Relaxed surfaces of CuCd2InS4 (I-4)

Miller indices refer to the conventional cell with roughly a = 5.7 Å, c = 11.3 Å. A slab's termination, or an adsorbate's site, needn't be the most stable one. Unless it was free, the lattice is the bulk crystal's, which may come from another functional.

A (102) slab (12 Cd, 6 Cu, 6 In and 24 S atoms), relaxed in r2SCAN+rVV10 with the first 16 atoms held:
48
Lattice="5.6991 0 0 0 16.0349 0 0 0 24.6511" pbc="T T F"
S 1.297 16.014 11.198
Cd 2.85 1.983 11.305
S 1.5 4.131 11.269
Cu 2.85 5.992 11.305
S 1.552 7.89 11.304
In 2.85 10.001 11.305
Cd 2.85 14.009 11.305
S 1.35 11.967 11.448
S 4.147 5.971 13.203
Cd 0 3.966 13.309
Cd 0 7.975 13.309
S 4.35 10.123 13.273
Cu 0 11.984 13.309
S 4.402 13.882 13.309
In 0 15.993 13.309
S 4.199 1.924 13.453
S 1.377 8.208 7.035
S 1.43 11.959 7.141
S 1.325 4.053 7.198
S 1.24 16.011 7.152
Cd 2.529 6.209 7.745
Cd 2.528 1.97 7.772
Cu 2.337 10.045 7.786
In 2.463 14.027 7.762
Cd 0.105 8.114 9.166
S 4.109 10.029 9.193
Cd 0.011 11.971 9.234
Cu 0.162 16.021 9.168
S 4.464 1.869 9.318
In 5.696 4.04 9.281
S 4.382 14.2 9.273
S 4.284 6.04 9.497
S 1.441 11.932 15.118
S 1.533 0.146 15.268
S 1.569 3.809 15.307
Cd 2.846 14.035 15.345
In 2.856 5.942 15.363
S 1.328 7.901 15.446
Cd 2.925 9.823 15.379
Cu 3.044 1.989 15.476
Cu 5.231 7.957 16.786
In 5.383 11.883 16.778
Cd 5.335 0.077 16.889
Cd 5.312 3.901 16.889
S 4.221 6.073 17.38
S 3.982 1.955 17.539
S 4.336 9.854 17.481
S 4.258 13.912 17.47

A (110) slab (12 Cd, 6 Cu, 6 In and 24 S atoms), relaxed in r2SCAN+rVV10:
48
Lattice="8.0597 0 0 0 11.2783 0 0 0 26.4695" pbc="T T F"
S 3.973 4.813 6.976
S 6.18 10.275 7.259
In 4.16 2.771 8.046
Cd 7.488 8.448 8.153
S 2.48 1.189 8.902
S 1.644 7.388 8.885
Cd 4.415 10.792 8.941
S 6.373 1.933 9.002
Cu 4.338 5.259 9.095
Cu 7.162 11.052 9.151
S 5.98 6.819 9.425
Cd 0.099 5.706 9.917
In 1.898 8.599 11.033
Cd 2.249 2.403 11.119
S 4.04 4.286 11.119
S 7.989 10.17 11.052
In 6.081 2.859 11.22
S 3.983 9.897 11.281
Cd 6.055 8.428 11.351
S 0.208 3.968 11.61
S 1.834 7.022 13.005
S 5.803 1.28 13.105
Cd 4.031 5.782 13.175
Cu 3.939 11.197 13.176
Cd 8.059 0.143 13.295
Cu 0.091 5.558 13.293
S 6.287 6.92 13.364
S 2.196 1.383 13.465
S 3.821 9.607 14.859
Cd 6.035 2.789 15.119
S 0.047 4.258 15.188
In 6.008 8.498 15.25
In 2.131 2.96 15.437
S 4.101 4.531 15.418
Cd 1.781 8.042 15.351
S 8.05 9.925 15.35
Cd 3.931 0.067 16.552
S 6.109 1.179 17.045
Cu 4.928 5.413 17.319
Cu 7.751 10.898 17.375
Cd 7.674 5.152 17.529
S 5.717 7.573 17.467
S 2.386 1.749 17.584
S 1.55 6.828 17.567
Cd 4.601 2.809 18.317
In 7.93 8.41 18.424
S 5.91 4.636 19.211
S 0.057 10.452 19.494

A (103) slab (8 Cd, 4 Cu, 4 In and 16 S atoms), relaxed in r2SCAN+rVV10 with the first 12 atoms held:
32
Lattice="5.6991 0 0 -2.8495 10.241 0 0 0 26.5619" pbc="T T F"
S 4.199 1.075 11.267
Cd 0 3.105 11.526
S 4.147 5.092 11.814
Cd 0 7.036 12.311
S -1.35 9.15 12.696
Cu 2.85 0.727 13.096
S 1.552 2.588 13.466
In 2.85 4.658 13.88
S 1.35 6.558 14.406
Cd 2.85 8.589 14.665
S 4.147 0.335 14.953
Cd 0 2.279 15.449
S 4.415 1.762 7.144
S -1.585 5.834 7.883
In -0.423 3.735 8.046
S -1.56 9.756 8.639
Cd -0.273 7.661 8.844
Cd 2.837 1.466 9.016
S 1.522 3.65 9.579
Cu 2.97 5.458 9.814
S 1.639 7.304 10.387
In 2.866 9.472 10.694
S 4.402 4.452 15.853
Cu 0.208 6.249 16.395
S -1.299 8.089 16.644
In 0.027 10.168 17.046
S 1.511 1.968 17.495
Cd 2.545 4.33 17.451
Cd 2.44 7.867 18.194
Cu -0.067 0.925 18.449
S 1.052 5.877 18.486
S 1.277 9.872 19.164

A (101) slab (6 Cd, 3 Cu, 3 In and 12 S atoms), relaxed in r2SCAN+rVV10 with the first 10 atoms held:
24
Lattice="5.6991 0 0 -2.8495 6.3182 0 0 0 29.0369" pbc="T T F"
S 1.552 5.548 11.674
Cu 2.85 3.748 12.277
S 1.5 1.972 12.832
Cd 0 6.264 13.548
S -1.552 4.33 14.083
Cd 0 2.463 14.82
S 4.199 0.572 15.604
In 2.85 4.979 16.091
S 1.552 2.977 16.76
Cu 2.85 1.178 17.363
S 1.241 4.522 7.418
Cu 2.718 5.88 8.079
Cd 2.565 2.936 8.713
S 1.381 0.704 9.055
Cd 0.115 5.082 9.628
S -1.442 3.206 10.489
In -0.026 1.237 11.075
S -1.386 5.744 17.898
Cd -0.009 3.79 18.679
S 4.291 1.698 19.078
Cd 2.87 6.099 20.106
In 2.494 2.099 20.701
S 1.343 4.216 20.737
S 1.666 0.254 21.868

A (110) slab (12 Cd, 6 Cu, 6 In and 24 S atoms), relaxed in r2SCAN+rVV10:
48
Lattice="8.0597 0 0 0 11.2783 0 0 0 26.5438" pbc="T T F"
S 5.878 1.369 6.985
S 2.238 1.379 7.203
Cd 8.047 0.574 7.557
Cu 4.11 0.375 7.795
Cd 5.946 2.938 8.935
S 0.031 4.326 9.019
S 4.075 9.805 9.025
In 2.097 2.964 9.086
S 0.036 9.785 9.194
S 3.999 4.458 9.3
Cd 2.087 8.531 9.818
In 6.061 8.637 9.836
S 1.819 1.32 11.062
S 6.192 1.297 11.094
Cu 8.038 11.173 11.084
Cd 3.986 0.084 11.194
Cd 8.052 5.407 11.233
Cu 4.038 5.366 11.353
S 5.887 6.802 11.386
S 2.159 6.76 11.49
S 0.041 9.857 13.041
Cd 1.995 2.729 13.11
In 6.091 2.686 13.12
S 4.093 4.176 13.285
S 3.967 9.816 13.259
In 1.968 8.325 13.424
Cd 6.064 8.368 13.434
S 8.018 4.217 13.502
S 5.901 1.121 15.054
S 2.173 1.163 15.158
Cu 4.022 11.005 15.19
Cd 0.008 11.046 15.31
Cd 4.073 5.724 15.35
Cu 0.022 5.534 15.46
S 1.868 6.937 15.45
S 6.24 6.959 15.482
Cd 5.972 2.892 16.726
In 1.999 2.998 16.707
S 4.06 10.097 17.244
S 8.024 4.145 17.35
S 3.985 4.166 17.519
In 5.963 8.603 17.458
S 8.028 9.965 17.524
Cd 2.114 8.577 17.609
Cu 3.949 6.014 18.749
Cd 0.012 6.213 18.986
S 5.821 7.018 19.341
S 2.182 7.009 19.559
